Relaxed structures from a DFT study of an O vacancy near the interface of SiO2 on 4H-SiC(11-20)

They can include metastable forms and reference structures, such as a clean host or a free molecule. Learned potentials proposed many of the starting structures, and made any amorphous part.

A periodic cell (C80H4O56Si106, charge +2), relaxed in r2SCAN:
246
Lattice="10.6618 0 0 0 10.0772 0 0.455 0.5969 26.1351" pbc="T T T"
C 2.779 2.066 0.533
Si 2.812 0.132 0.627
C 8.19 2.09 0.664
Si 6.398 2.746 0.723
Si 4.585 5.205 0.739
C 4.567 7.089 0.68
Si 6.347 7.683 0.72
C 6.418 9.568 0.668
Si 8.131 0.169 0.84
Si 0.993 2.653 0.772
C 0.905 4.529 0.751
C 6.361 4.614 0.761
Si 9.875 5.33 0.755
C 10.035 7.199 0.752
C 1.089 9.508 0.784
Si 1.166 7.655 0.924
Si 5.447 0.176 2.186
C 5.476 2.064 2.203
Si 3.695 2.674 2.175
Si 9.046 2.733 2.244
C 3.682 4.553 2.232
C 7.27 7.116 2.248
C 3.681 9.625 2.202
Si 0.144 0.158 2.265
C 0.134 2.047 2.262
C 9.027 4.621 2.27
Si 1.905 5.162 2.289
Si 7.251 5.229 2.3
Si 3.724 7.717 2.272
Si 9.051 7.749 2.274
C 9.041 9.631 2.297
C 1.987 7.029 2.389
C 2.81 2.058 3.73
C 6.359 9.624 3.735
Si 2.81 0.166 3.764
Si 8.132 0.187 3.808
C 8.133 2.082 3.757
Si 1.034 2.678 3.805
Si 6.35 2.689 3.776
C 1.022 4.556 3.813
C 6.349 4.575 3.794
Si 4.576 5.2 3.788
Si 9.918 5.213 3.817
C 4.614 7.099 3.783
C 9.927 7.106 3.803
Si 1.044 7.714 3.848
Si 6.379 7.736 3.789
C 1.042 9.604 3.785
Si 0.14 0.164 5.329
Si 5.467 0.168 5.298
C 0.135 2.054 5.322
C 5.468 2.06 5.303
Si 3.693 2.683 5.296
Si 9.022 2.692 5.321
C 3.692 4.571 5.314
C 9.022 4.577 5.33
Si 1.919 5.2 5.345
Si 7.246 5.207 5.333
C 7.259 7.103 5.315
Si 3.704 7.722 5.321
Si 9.03 7.728 5.336
C 3.696 9.611 5.297
C 9.022 9.618 5.324
C 1.929 7.093 5.358
Si 2.803 0.164 6.844
C 2.801 2.058 6.827
C 8.131 2.062 6.848
C 4.591 7.096 6.842
Si 6.364 7.725 6.848
C 6.357 9.613 6.834
Si 8.132 0.168 6.86
Si 1.025 2.682 6.866
Si 6.355 2.684 6.853
C 1.027 4.569 6.868
C 6.358 4.572 6.856
Si 4.585 5.203 6.855
Si 9.916 5.206 6.867
C 9.922 7.1 6.86
Si 1.034 7.722 6.88
C 1.028 9.61 6.858
C 5.463 2.058 8.385
C 10.793 2.059 8.402
Si 3.687 2.68 8.373
Si 9.019 2.685 8.392
C 3.695 4.568 8.384
C 9.026 4.572 8.39
Si 1.922 5.202 8.405
Si 7.252 5.203 8.39
C 1.926 7.096 8.402
C 7.257 7.097 8.373
Si 3.699 7.72 8.375
Si 9.03 7.724 8.392
C 3.69 9.608 8.377
C 9.02 9.612 8.388
Si 5.464 10.242 8.378
Si 10.795 10.244 8.398
C 2.792 2.051 9.898
C 8.124 2.058 9.925
Si 1.02 2.683 9.946
Si 6.349 2.68 9.931
C 1.034 4.57 9.94
C 6.364 4.567 9.923
Si 4.59 5.197 9.919
Si 9.923 5.203 9.92
C 4.596 7.09 9.891
C 9.929 7.096 9.919
Si 1.036 7.723 9.933
Si 6.369 7.722 9.899
C 1.018 9.614 9.934
C 6.35 9.611 9.914
Si 2.794 10.237 9.916
Si 8.127 10.241 9.922
Si 3.674 2.672 11.427
Si 7.263 5.197 11.448
C 7.286 7.094 11.415
Si 3.704 7.707 11.413
Si 5.445 10.246 11.446
C 5.449 2.058 11.472
C 10.778 2.072 11.504
Si 9.009 2.684 11.458
C 3.701 4.553 11.452
C 9.04 4.571 11.451
Si 1.936 5.202 11.473
C 1.933 7.096 11.46
Si 9.055 7.728 11.45
C 3.682 9.595 11.453
C 9.012 9.614 11.455
Si 10.787 10.251 11.474
C 2.743 2.027 12.909
C 4.649 7.027 12.879
Si 6.382 7.732 12.902
C 8.089 2.038 12.992
Si 1.026 2.716 13.048
Si 6.336 2.676 13.025
C 1.089 4.613 13.048
C 6.381 4.557 13.003
Si 4.601 5.149 12.989
Si 9.96 5.221 12.96
C 9.96 7.104 12.995
Si 1.074 7.737 13.007
C 1.002 9.611 13.012
C 6.311 9.621 12.979
Si 2.765 10.227 12.985
Si 8.091 10.22 12.983
Si 3.57 2.584 14.433
Si 8.985 2.718 14.432
C 7.277 7.139 14.427
Si 3.836 7.673 14.358
C 9.048 4.6 14.471
Si 7.301 5.279 14.461
C 2.068 7.2 14.537
Si 9.032 7.699 14.507
C 3.723 9.513 14.478
C 8.995 9.552 14.47
Si 10.709 10.208 14.515
C 5.363 2.032 14.56
C 10.733 2.029 14.568
C 3.731 4.489 14.581
Si 1.995 5.317 14.596
Si 5.448 10.218 14.56
H 8.502 9.929 15.373
H 2.884 2.072 15.635
O 4.742 7.229 15.693
O 6.453 5.017 15.839
O 0.964 5.074 15.834
Si 6.27 7.784 15.805
O 6.196 9.43 15.824
O 3.082 9.46 15.818
O 5.497 2.694 15.871
Si 10.016 5.316 15.903
O 9.68 6.925 15.856
O 0.573 9.458 15.877
O 8.478 2.33 15.967
O 0.375 2.453 15.96
Si 5.008 4.283 15.955
Si 1.799 8.4 15.972
Si 9.729 2.816 16.909
O 9.608 4.429 17.217
O 6.963 7.403 17.266
O 4.403 4.647 17.4
O 1.713 7.628 17.398
O 9.796 2.06 18.303
Si 6.779 7.877 18.733
Si 4.567 4.454 18.972
Si 1.362 7.835 18.955
O 10.634 8.68 19.039
O 5.316 8.168 19.174
O 4.229 2.94 19.373
O 6.096 4.788 19.438
O 8.051 8.116 19.601
O 2.638 8.599 19.58
O 3.57 5.456 19.73
O 4.317 10.508 19.664
Si 9.16 2.003 19.769
O 7.792 2.833 19.93
O 1.213 6.505 19.88
Si 4.123 8.963 20.009
Si 9.408 9.013 20.015
O 8.848 10.511 19.989
O 1.986 1.802 20.214
Si 3.612 1.756 20.244
Si 6.927 4.003 20.607
Si 2.32 5.667 20.73
O 10.219 2.605 20.816
Si 1.104 2.734 21.204
O 1.634 4.271 21.182
O 7.805 5.093 21.41
O 4.389 8.588 21.537
O 9.865 8.655 21.5
O 5.907 3.455 21.726
O 3.935 1.83 21.821
O 2.951 6.432 22.031
O 5.627 6.355 22.198
Si 4.3 7.253 22.453
Si 7.156 5.988 22.596
Si 5.179 2.376 22.672
O 8.079 7.273 22.702
O 1.206 2.247 22.765
Si 9.06 8.503 22.888
O 6.194 1.205 23.029
O 8.143 9.765 23.205
O 10.136 3.868 23.939
Si 7.374 0.812 24.049
O 4.627 3.026 24.025
Si 0.97 3.234 24.001
O 4.347 7.774 23.967
O 10.182 8.294 24.027
O 7.212 5.296 24.067
O 8.399 2.091 24.155
O 2.294 4.058 24.33
Si 9.389 2.93 25.107
Si 3.695 3.69 25.138
Si 3.949 8.323 25.42
O 6.538 10.572 25.43
O 0.534 2.56 25.531
Si 7.719 5.932 25.473
O 7.541 7.565 25.542
Si 10.32 8.986 25.468
O 3.886 9.967 25.483
H 6.175 2.926 25.633
O 4.313 5.127 25.558
O 9.303 5.546 25.645
O 0.967 9.992 25.557
O 9.168 10.126 25.62
O 2.454 7.736 25.735
H 1.897 5.525 26.024

A periodic cell (C80H4O56Si106, charge +1, net moment 1 μB), relaxed in r2SCAN:
246
Lattice="10.6618 0 0 0 10.0772 0 0.455 0.5969 26.1351" pbc="T T T"
C 8.099 2.147 0.508
Si 2.801 0.176 0.631
C 2.812 2.101 0.581
C 6.41 9.558 0.639
Si 8.114 0.226 0.721
Si 4.552 5.222 0.728
C 4.545 7.107 0.679
C 10.031 7.24 0.723
Si 6.323 7.675 0.716
Si 1.009 2.657 0.766
Si 6.321 2.744 0.77
C 0.93 4.552 0.767
C 6.332 4.615 0.79
Si 9.922 5.368 0.78
C 1.082 9.538 0.77
Si 1.163 7.691 0.897
Si 9.025 2.758 2.15
Si 0.124 0.193 2.236
Si 5.438 0.176 2.18
C 5.454 2.063 2.248
Si 3.684 2.691 2.189
C 3.679 4.574 2.239
C 7.261 7.129 2.237
Si 9.039 7.79 2.237
C 3.669 9.64 2.201
C 9.011 9.681 2.225
C 0.114 2.078 2.257
C 9.021 4.646 2.258
Si 1.904 5.184 2.291
Si 7.243 5.246 2.316
Si 3.707 7.736 2.269
C 1.971 7.053 2.374
C 2.788 2.077 3.737
C 8.126 2.106 3.709
C 6.351 9.635 3.727
Si 2.793 0.185 3.758
Si 8.121 0.211 3.764
Si 1.007 2.698 3.799
Si 6.343 2.7 3.785
C 1.01 4.579 3.813
C 6.34 4.589 3.803
Si 4.568 5.218 3.79
Si 9.906 5.233 3.809
C 4.603 7.117 3.781
C 9.908 7.133 3.779
Si 1.028 7.737 3.832
Si 6.369 7.751 3.783
C 1.021 9.627 3.767
Si 0.127 0.181 5.316
Si 5.457 0.18 5.293
C 0.122 2.072 5.321
C 5.457 2.073 5.308
Si 3.678 2.696 5.297
Si 9.012 2.707 5.294
C 3.68 4.586 5.316
C 9.012 4.593 5.324
Si 1.907 5.216 5.343
Si 7.237 5.222 5.338
C 1.915 7.111 5.348
C 7.247 7.117 5.311
Si 3.691 7.737 5.319
Si 9.017 7.747 5.321
C 3.682 9.626 5.293
C 9.007 9.638 5.296
Si 2.791 0.176 6.843
Si 8.121 0.181 6.844
C 2.789 2.07 6.83
C 8.12 2.075 6.83
C 4.579 7.108 6.841
C 9.908 7.114 6.849
Si 6.352 7.736 6.847
C 6.345 9.624 6.828
Si 1.012 2.694 6.867
Si 6.343 2.695 6.855
C 1.016 4.582 6.869
C 6.347 4.583 6.859
Si 4.572 5.214 6.859
Si 9.905 5.218 6.864
Si 1.022 7.735 6.875
C 1.014 9.624 6.85
C 5.453 2.066 8.387
C 10.783 2.068 8.403
Si 3.675 2.688 8.378
Si 9.008 2.693 8.386
C 3.684 4.576 8.389
C 9.016 4.581 8.388
Si 1.91 5.21 8.409
Si 7.241 5.211 8.395
C 1.913 7.106 8.399
C 7.245 7.106 8.371
Si 3.688 7.728 8.379
Si 9.019 7.733 8.389
C 3.678 9.616 8.375
C 9.008 9.621 8.377
Si 5.454 10.249 8.378
Si 10.784 10.252 8.396
C 2.782 2.056 9.902
C 8.115 2.063 9.919
Si 6.339 2.685 9.936
C 1.024 4.575 9.944
C 6.354 4.572 9.926
Si 4.579 5.202 9.929
Si 9.912 5.207 9.924
C 4.585 7.095 9.896
C 9.917 7.102 9.916
Si 1.025 7.728 9.938
Si 6.359 7.726 9.906
C 1.007 9.619 9.933
C 6.34 9.615 9.911
Si 2.784 10.241 9.92
Si 8.117 10.245 9.92
Si 1.009 2.688 9.953
Si 3.663 2.673 11.437
C 7.275 7.096 11.42
Si 3.695 7.707 11.426
C 5.439 2.059 11.474
C 10.769 2.073 11.511
Si 8.999 2.684 11.462
C 3.691 4.554 11.463
C 9.03 4.572 11.454
Si 1.926 5.203 11.484
Si 7.252 5.2 11.457
C 1.923 7.097 11.464
Si 9.045 7.728 11.457
C 3.671 9.597 11.454
C 9.002 9.614 11.453
Si 5.436 10.245 11.45
Si 10.776 10.251 11.481
C 2.732 2.025 12.915
C 4.639 7.025 12.891
Si 6.376 7.726 12.923
C 8.08 2.034 12.99
Si 6.327 2.675 13.032
C 6.373 4.556 13.007
Si 4.593 5.148 13.008
Si 9.949 5.219 12.972
C 9.95 7.101 12.999
Si 1.067 7.732 13.022
C 0.992 9.607 13.016
C 6.301 9.617 12.975
Si 2.756 10.223 12.993
Si 8.081 10.214 12.989
Si 1.015 2.713 13.066
C 1.08 4.611 13.057
Si 3.563 2.578 14.442
Si 8.97 2.711 14.438
C 7.261 7.136 14.444
Si 3.842 7.667 14.389
C 9.036 4.59 14.477
Si 7.287 5.28 14.476
Si 9.016 7.683 14.523
C 3.712 9.509 14.48
C 8.984 9.54 14.474
Si 10.696 10.195 14.527
C 5.352 2.021 14.557
C 10.717 2.015 14.587
C 3.724 4.482 14.606
Si 1.986 5.311 14.615
C 2.064 7.192 14.553
Si 5.441 10.206 14.565
H 8.488 9.913 15.377
H 2.868 2.059 15.635
O 4.753 7.235 15.713
O 0.954 5.039 15.845
O 6.444 4.978 15.841
O 6.194 9.44 15.812
O 3.066 9.467 15.816
O 5.475 2.66 15.877
Si 10.004 5.287 15.922
O 9.691 6.898 15.851
Si 6.293 7.792 15.886
O 0.56 9.44 15.884
O 8.441 2.314 15.958
O 0.335 2.412 15.994
Si 5.004 4.253 15.99
Si 1.795 8.393 15.993
Si 9.675 2.768 16.936
O 9.592 4.386 17.229
O 7.025 7.386 17.26
O 1.722 7.625 17.414
O 4.434 4.55 17.466
O 9.672 1.977 18.316
Si 7.251 7.802 18.806
Si 4.654 4.208 19.013
Si 1.789 7.757 19.021
O 8.681 8.585 18.954
O 5.978 8.76 19.158
O 4.119 2.726 19.329
O 3.327 8.121 19.338
O 6.219 4.322 19.423
O 0.65 8.814 19.482
Si 9.348 1.988 19.887
O 3.861 5.259 19.928
O 1.522 6.41 19.899
Si 4.605 8.837 19.99
Si 9.809 9.042 20.026
O 4.174 10.368 20.039
O 7.834 2.436 20.193
Si 3.467 1.669 20.342
O 1.851 1.767 20.275
O 9.599 0.507 20.43
O 10.284 3.025 20.689
Si 6.971 3.682 20.694
Si 2.564 5.582 20.826
Si 1.1 2.807 21.275
O 1.832 4.245 21.335
O 4.927 8.199 21.44
O 9.587 8.248 21.415
O 7.849 4.808 21.492
O 5.926 3.252 21.836
O 3.712 1.971 21.912
O 3.145 6.383 22.127
Si 4.534 7.107 22.549
Si 5.044 2.256 22.737
O 5.749 6.015 22.706
O 1.026 2.221 22.801
Si 7.304 5.621 22.753
Si 8.971 8.307 22.886
O 5.876 0.912 23.01
O 8.208 6.891 23.062
O 7.946 9.523 23.175
Si 7.168 0.64 23.941
O 8.021 2.058 23.923
O 10.033 3.757 23.988
O 4.416 7.881 23.954
O 10.186 8.358 23.956
O 4.636 2.975 24.109
Si 0.877 3.113 24.133
O 2.243 3.999 24.304
O 7.578 4.758 24.251
Si 8.707 3.247 24.765
Si 3.639 3.693 25.139
Si 3.954 8.37 25.405
Si 10.312 9.027 25.41
O 6.463 10.499 25.407
O 4.287 5.14 25.542
O 7.474 7.491 25.526
O 0.966 10.004 25.544
O 3.866 10.009 25.486
O 9.14 10.155 25.515
O 0.726 2.496 25.628
Si 7.78 5.89 25.567
H 6.051 2.929 25.707
O 9.365 5.602 25.67
O 2.461 7.767 25.712
H 1.913 5.549 26.033

A periodic cell (C80H4O56Si106, charge +1, net moment 1 μB), relaxed in r2SCAN:
246
Lattice="10.6618 0 0 0 10.0772 0 0.455 0.5969 26.1351" pbc="T T T"
C 8.123 2.129 0.52
Si 2.823 0.153 0.616
C 2.846 2.08 0.572
C 6.429 9.533 0.608
Si 8.132 0.223 0.716
Si 4.585 5.194 0.735
C 4.569 7.08 0.676
Si 6.357 7.634 0.664
Si 1.038 2.638 0.774
Si 6.346 2.729 0.773
C 0.95 4.533 0.78
C 6.35 4.599 0.82
Si 9.938 5.353 0.799
C 10.062 7.223 0.762
C 1.103 9.517 0.76
Si 1.187 7.672 0.907
Si 9.037 2.736 2.145
Si 0.14 0.176 2.23
Si 5.459 0.155 2.164
Si 3.712 2.67 2.187
C 3.697 4.553 2.244
C 7.28 7.114 2.22
Si 9.056 7.776 2.249
C 3.687 9.62 2.193
C 9.025 9.665 2.228
C 5.476 2.041 2.256
C 0.135 2.059 2.262
C 9.04 4.625 2.275
Si 1.925 5.164 2.296
Si 7.262 5.229 2.317
Si 3.732 7.717 2.265
C 1.997 7.034 2.382
C 2.805 2.061 3.737
C 8.145 2.091 3.72
C 6.367 9.618 3.724
Si 2.81 0.169 3.75
Si 8.138 0.199 3.762
Si 1.024 2.682 3.799
Si 6.363 2.685 3.786
C 1.027 4.563 3.821
C 6.36 4.575 3.815
Si 4.588 5.2 3.79
Si 9.921 5.216 3.815
C 4.623 7.1 3.782
C 9.925 7.118 3.792
Si 1.046 7.721 3.833
Si 6.389 7.735 3.77
C 1.037 9.61 3.766
Si 0.141 0.169 5.313
Si 5.472 0.168 5.287
C 0.137 2.059 5.326
C 5.473 2.06 5.315
Si 3.694 2.683 5.294
Si 9.026 2.694 5.296
C 3.696 4.573 5.319
C 9.027 4.581 5.334
Si 1.922 5.203 5.344
Si 7.252 5.209 5.341
C 7.262 7.105 5.312
Si 3.707 7.725 5.315
Si 9.032 7.735 5.324
C 3.697 9.613 5.292
C 9.021 9.626 5.301
C 1.931 7.099 5.354
Si 2.805 0.166 6.838
Si 8.134 0.172 6.843
C 2.802 2.06 6.832
C 8.133 2.066 6.838
C 4.591 7.099 6.846
Si 6.365 7.727 6.847
C 6.358 9.615 6.834
Si 1.025 2.685 6.864
Si 6.356 2.686 6.857
C 1.029 4.573 6.874
C 6.36 4.574 6.868
Si 4.586 5.204 6.857
Si 9.917 5.209 6.867
C 9.92 7.105 6.859
Si 1.035 7.726 6.874
C 1.027 9.614 6.852
C 5.464 2.06 8.395
C 10.793 2.062 8.405
Si 3.686 2.682 8.376
Si 9.018 2.688 8.387
C 3.694 4.571 8.39
C 9.025 4.575 8.396
Si 1.92 5.204 8.407
Si 7.251 5.206 8.399
C 1.923 7.1 8.404
C 7.254 7.101 8.383
Si 3.699 7.722 8.378
Si 9.028 7.728 8.392
C 3.689 9.61 8.379
C 9.018 9.616 8.384
Si 5.465 10.243 8.38
Si 10.795 10.246 8.393
C 2.79 2.053 9.904
C 8.122 2.061 9.927
Si 1.016 2.685 9.949
Si 6.347 2.683 9.94
C 1.031 4.572 9.945
C 6.362 4.571 9.937
Si 4.586 5.199 9.925
Si 9.919 5.205 9.926
C 4.593 7.093 9.902
C 9.923 7.1 9.927
Si 1.033 7.726 9.934
Si 6.367 7.724 9.915
C 1.015 9.617 9.935
C 6.348 9.613 9.924
Si 2.793 10.238 9.918
Si 8.125 10.243 9.921
Si 3.67 2.673 11.434
C 7.279 7.098 11.446
Si 3.702 7.708 11.426
C 5.446 2.06 11.487
C 10.773 2.074 11.511
Si 9.004 2.686 11.464
C 3.695 4.555 11.458
C 9.034 4.573 11.461
Si 1.929 5.204 11.478
Si 7.257 5.2 11.466
C 1.927 7.098 11.465
Si 9.048 7.73 11.462
C 3.678 9.597 11.46
C 9.006 9.616 11.46
Si 5.442 10.246 11.461
Si 10.782 10.253 11.476
C 2.736 2.026 12.915
C 4.645 7.029 12.899
Si 6.378 7.734 12.949
C 8.083 2.04 13.002
Si 6.329 2.678 13.044
C 6.376 4.562 13.024
Si 4.594 5.151 12.995
Si 9.947 5.223 12.973
C 9.947 7.106 13.012
Si 1.066 7.737 13.011
C 0.997 9.612 13.016
C 6.303 9.624 13.002
Si 2.763 10.225 12.993
Si 8.083 10.221 12.992
Si 1.019 2.717 13.055
C 1.077 4.614 13.052
Si 3.562 2.583 14.439
Si 8.976 2.72 14.445
Si 3.838 7.671 14.385
C 9.035 4.602 14.489
Si 7.284 5.286 14.496
C 7.257 7.147 14.5
C 2.062 7.198 14.534
Si 9.017 7.698 14.533
C 3.718 9.512 14.492
C 8.985 9.552 14.477
Si 10.697 10.21 14.516
C 5.353 2.031 14.583
C 10.724 2.03 14.579
C 3.716 4.49 14.572
Si 1.984 5.317 14.595
Si 5.446 10.21 14.596
H 8.492 9.934 15.378
H 2.864 2.079 15.637
O 4.728 7.231 15.727
O 0.958 5.061 15.835
O 3.057 9.46 15.823
O 5.457 2.703 15.895
O 6.425 5.009 15.865
Si 10.012 5.31 15.92
O 9.679 6.92 15.874
Si 6.258 7.78 15.935
O 6.183 9.429 15.866
O 0.555 9.459 15.877
O 8.469 2.326 15.98
O 0.363 2.437 15.979
Si 4.968 4.297 15.961
Si 1.775 8.395 15.96
Si 9.717 2.801 16.93
O 9.609 4.417 17.233
O 4.292 4.689 17.369
O 6.849 7.4 17.435
O 1.643 7.592 17.357
O 9.77 2.04 18.325
Si 4.448 4.362 18.922
Si 1.658 7.809 18.946
Si 7.099 7.913 18.922
O 8.577 8.461 19.147
O 3.847 2.918 19.224
O 6.018 4.4 19.303
O 3.198 8.174 19.265
O 0.545 8.936 19.314
O 5.847 8.732 19.456
O 4.015 0.468 19.618
O 3.688 5.429 19.844
Si 9.278 2.074 19.851
O 1.333 6.513 19.874
O 7.757 2.58 19.985
Si 4.331 9.036 19.977
Si 9.791 9.123 20.05
Si 3.353 1.783 20.226
O 9.382 0.557 20.349
O 1.739 1.815 20.304
Si 6.862 3.783 20.529
O 10.166 3.037 20.782
Si 2.399 5.683 20.784
O 7.756 5.045 21.073
Si 1.012 2.861 21.316
O 1.731 4.313 21.289
O 9.84 8.425 21.488
Si 7.142 6.405 21.617
O 4.32 8.74 21.557
O 3.808 1.946 21.759
O 5.944 3.363 21.766
O 5.596 6.486 21.973
O 2.958 6.524 22.065
Si 4.281 7.381 22.426
Si 5.088 2.313 22.654
O 8.084 7.076 22.694
O 1.057 2.257 22.819
O 5.953 0.997 22.949
Si 9.023 8.405 22.874
O 8.014 9.62 23.129
Si 7.216 0.711 23.929
O 8.116 2.06 23.928
O 4.606 2.985 24.021
O 10.079 3.786 24.031
O 4.426 7.79 23.961
O 10.125 8.242 24.029
Si 0.889 3.13 24.173
O 2.257 4.015 24.322
O 7.628 4.598 24.41
Si 8.683 3.333 24.756
Si 3.667 3.682 25.127
Si 3.972 8.33 25.417
O 6.489 10.493 25.369
O 4.328 5.116 25.541
Si 7.785 5.799 25.528
O 7.461 7.421 25.458
Si 10.314 8.98 25.452
O 0.98 9.953 25.534
O 3.888 9.97 25.474
O 9.161 10.12 25.526
O 0.775 2.457 25.641
H 6.039 2.896 25.736
O 9.395 5.647 25.692
O 2.478 7.735 25.718
H 1.93 5.531 26.047

A periodic cell (C80H4O56Si106), relaxed in r2SCAN:
246
Lattice="10.6618 0 0 0 10.0772 0 0.455 0.5969 26.1351" pbc="T T T"
C 8.093 2.155 0.499
Si 2.799 0.178 0.627
C 2.808 2.103 0.581
C 6.409 9.561 0.634
Si 8.112 0.236 0.714
Si 4.553 5.223 0.718
C 4.542 7.11 0.674
C 10.031 7.246 0.725
Si 6.321 7.678 0.709
Si 1.006 2.661 0.76
Si 6.319 2.751 0.761
C 0.927 4.557 0.766
C 6.334 4.622 0.778
Si 9.918 5.375 0.774
C 1.08 9.542 0.77
Si 1.162 7.695 0.894
Si 9.02 2.763 2.14
Si 0.121 0.199 2.233
Si 5.438 0.18 2.174
C 5.452 2.07 2.244
Si 3.682 2.695 2.183
C 3.679 4.578 2.235
C 7.259 7.134 2.235
Si 9.038 7.796 2.233
C 3.669 9.644 2.199
C 9.008 9.688 2.224
C 0.111 2.083 2.255
C 9.019 4.651 2.256
Si 1.903 5.189 2.286
Si 7.241 5.251 2.305
Si 3.706 7.739 2.262
C 1.971 7.058 2.373
C 2.786 2.082 3.735
C 8.124 2.112 3.707
C 6.35 9.641 3.725
Si 2.793 0.19 3.755
Si 8.12 0.217 3.762
Si 1.005 2.703 3.796
Si 6.342 2.706 3.78
C 1.009 4.584 3.811
C 6.34 4.594 3.799
Si 4.567 5.223 3.785
Si 9.904 5.238 3.805
C 4.602 7.122 3.779
C 9.907 7.139 3.778
Si 1.028 7.742 3.83
Si 6.369 7.756 3.779
C 1.02 9.632 3.766
Si 0.127 0.186 5.316
Si 5.457 0.186 5.291
C 0.121 2.077 5.321
C 5.456 2.079 5.307
Si 3.677 2.701 5.295
Si 9.011 2.712 5.292
C 3.68 4.591 5.314
C 9.011 4.599 5.322
Si 1.906 5.221 5.342
Si 7.235 5.227 5.334
C 1.914 7.117 5.348
C 7.246 7.123 5.31
Si 3.691 7.742 5.317
Si 9.017 7.753 5.32
C 3.681 9.631 5.292
C 9.007 9.644 5.296
Si 2.792 0.181 6.844
Si 8.121 0.186 6.845
C 2.789 2.076 6.83
C 8.12 2.081 6.83
C 4.578 7.114 6.842
C 9.908 7.12 6.849
Si 6.352 7.741 6.849
C 6.345 9.63 6.828
Si 1.011 2.7 6.867
Si 6.342 2.7 6.856
C 1.016 4.588 6.868
C 6.347 4.589 6.857
Si 4.572 5.219 6.859
Si 9.904 5.224 6.864
Si 1.022 7.741 6.876
C 1.014 9.629 6.85
C 5.453 2.072 8.387
C 10.783 2.074 8.404
Si 3.675 2.694 8.381
Si 9.008 2.699 8.389
C 3.684 4.582 8.389
C 9.016 4.587 8.388
Si 1.909 5.216 8.411
Si 7.24 5.217 8.397
C 1.913 7.112 8.4
C 7.245 7.112 8.374
Si 3.689 7.733 8.383
Si 9.019 7.738 8.392
C 3.678 9.622 8.376
C 9.008 9.627 8.378
Si 5.455 10.255 8.381
Si 10.785 10.258 8.399
C 2.783 2.062 9.903
C 8.115 2.069 9.921
Si 6.339 2.691 9.941
C 1.025 4.581 9.945
C 6.355 4.579 9.927
Si 4.579 5.208 9.934
Si 9.912 5.213 9.929
C 4.585 7.102 9.899
C 9.918 7.108 9.918
Si 1.027 7.734 9.943
Si 6.361 7.732 9.914
C 1.007 9.626 9.934
C 6.34 9.622 9.912
Si 2.786 10.246 9.925
Si 8.118 10.251 9.925
Si 1.009 2.693 9.959
Si 3.664 2.679 11.442
C 7.275 7.103 11.427
Si 3.699 7.712 11.437
C 5.44 2.065 11.477
C 10.77 2.079 11.514
Si 8.999 2.691 11.468
C 3.692 4.561 11.465
C 9.031 4.579 11.456
Si 1.927 5.21 11.489
Si 7.253 5.208 11.464
C 1.924 7.104 11.466
Si 9.046 7.733 11.466
C 3.672 9.603 11.456
C 9.002 9.621 11.456
Si 5.438 10.25 11.459
Si 10.777 10.256 11.488
C 2.731 2.031 12.916
C 4.642 7.032 12.898
Si 6.381 7.731 12.947
C 8.082 2.041 12.992
Si 6.329 2.684 13.041
C 6.376 4.564 13.009
Si 4.596 5.156 13.017
Si 9.95 5.228 12.98
C 9.951 7.109 13.002
Si 1.069 7.737 13.03
C 0.993 9.613 13.018
C 6.302 9.623 12.978
Si 2.758 10.227 13
Si 8.08 10.219 12.998
Si 1.015 2.719 13.075
C 1.081 4.617 13.058
Si 3.566 2.583 14.446
Si 8.971 2.721 14.445
Si 3.857 7.672 14.408
C 9.037 4.597 14.479
Si 7.288 5.294 14.488
C 7.259 7.146 14.466
Si 9.012 7.687 14.538
C 3.712 9.514 14.482
C 8.984 9.545 14.478
Si 10.695 10.198 14.535
C 5.351 2.023 14.559
C 10.716 2.019 14.596
C 3.725 4.486 14.609
Si 1.991 5.317 14.621
C 2.072 7.196 14.553
Si 5.443 10.206 14.578
H 8.488 9.911 15.386
H 2.86 2.06 15.63
O 4.765 7.246 15.722
O 0.957 5.03 15.842
O 6.447 4.954 15.837
O 9.717 6.902 15.842
O 3.063 9.472 15.814
O 6.197 9.455 15.816
O 5.453 2.653 15.885
Si 10.008 5.291 15.931
O 0.565 9.44 15.883
O 8.433 2.323 15.957
O 0.324 2.406 16.006
Si 5.003 4.253 16.004
Si 6.315 7.804 15.971
Si 1.798 8.39 16.003
Si 9.661 2.769 16.951
O 9.594 4.388 17.228
O 7.047 7.38 17.302
O 1.728 7.605 17.405
O 4.428 4.543 17.474
O 9.642 1.988 18.33
O 8.664 8.606 18.944
Si 4.66 4.167 19.017
Si 7.247 7.593 18.998
Si 1.804 7.728 19.022
O 5.986 8.775 19.102
O 4.058 2.705 19.301
O 3.345 8.058 19.327
O 6.231 4.182 19.393
O 0.666 8.774 19.481
Si 9.356 1.951 19.913
O 1.544 6.357 19.872
Si 4.639 8.819 19.927
O 3.904 5.216 19.963
Si 9.796 9.01 19.985
O 4.104 10.33 19.983
Si 3.436 1.631 20.315
O 1.82 1.755 20.276
O 7.839 2.353 20.268
O 9.684 0.488 20.441
O 10.274 3.029 20.696
Si 6.975 3.624 20.699
Si 2.587 5.56 20.822
Si 1.091 2.804 21.273
O 1.845 4.23 21.351
O 4.898 8.247 21.436
O 9.632 8.248 21.418
O 7.861 4.736 21.508
O 5.9 3.24 21.839
O 3.702 1.923 21.891
O 3.157 6.376 22.121
Si 4.542 7.13 22.513
Si 5.024 2.23 22.719
Si 7.312 5.638 22.696
O 5.762 6.038 22.7
O 1.021 2.219 22.807
Si 8.986 8.299 22.86
O 5.868 0.897 23.011
O 8.244 6.869 23.076
O 7.952 9.506 23.184
Si 7.167 0.629 23.926
O 8.015 2.051 23.918
O 4.415 7.874 23.947
O 10.027 3.763 23.99
O 10.187 8.354 23.96
O 4.605 2.942 24.099
Si 0.867 3.115 24.129
O 7.578 4.751 24.242
O 2.229 4.007 24.315
Si 8.679 3.266 24.735
Si 3.633 3.688 25.127
Si 3.953 8.369 25.39
Si 10.311 9.03 25.402
O 6.465 10.501 25.403
O 4.29 5.13 25.538
Si 7.778 5.895 25.538
O 7.47 7.497 25.523
O 0.969 10.004 25.544
O 3.864 10.009 25.486
O 9.145 10.16 25.519
O 0.721 2.498 25.628
H 6.042 2.934 25.701
O 9.363 5.615 25.667
O 2.461 7.769 25.713
H 1.91 5.552 26.032
